Relaxed crystal structures

Na2Al2Te3S (C2), relaxed in r2SCAN+rVV10:
{"group": "C2", "cell": {"a": 11.642, "b": 7.052, "c": 6.851, "beta": 122.35}, "sites": [["Na", "4c", 0.0933, 0, 0.8265], ["Al", "4c", 0.1174, 0.4586, 0.3835], ["Te", "2a", 0, 0.6565, 0], ["Te", "4c", 0.2499, 0.712, 0.7059], ["S", "2b", 0, 0.2892, 0.5]]}

Na2Al2Te3S (P1), relaxed in r2SCAN+rVV10:
{"group": "P1", "cell": {"a": 6.515, "b": 7.126, "c": 7.034, "alpha": 84.9, "beta": 58.06, "gamma": 59.64}, "sites": [["Na", "1a", 0.775, 0.45, 0.46], ["Na", "1a", 0.1734, 0.7356, 0.3127], ["Al", "1a", 0.2947, 0.061, -0.1179], ["Al", "1a", 0.8123, 0.0519, -0.0987], ["Te", "1a", 0.2826, 0.0034, 0.5276], ["Te", "1a", 0.3443, 0.3908, -0.0562], ["Te", "1a", 0.7611, 0.7198, -0.1637], ["S", "1a", 0.8748, 0.1056, 0.1758]]}

K2Al2Te3S (C2), relaxed in r2SCAN+rVV10:
{"group": "C2", "cell": {"a": 11.333, "b": 7.663, "c": 7.428, "beta": 125.94}, "sites": [["K", "4c", 0.0983, 0, 0.8307], ["Al", "4c", 0.1147, 0.4613, 0.3792], ["Te", "2a", 0, 0.6298, 0], ["Te", "4c", 0.2507, 0.7103, 0.6726], ["S", "2b", 0, 0.3179, 0.5]]}
